Relaxed crystal structures

VBN2 (P63mc), relaxed in r2SCAN:
{"group": "P6_3mc", "cell": {"a": 2.663, "c": 9.61}, "sites": [["V", "2a", 0, 0, 0.15], ["B", "2b", "1/3", "2/3", 0.4252], ["N", "2b", "1/3", "2/3", -0.014], ["N", "2b", "1/3", "2/3", 0.2733]]}
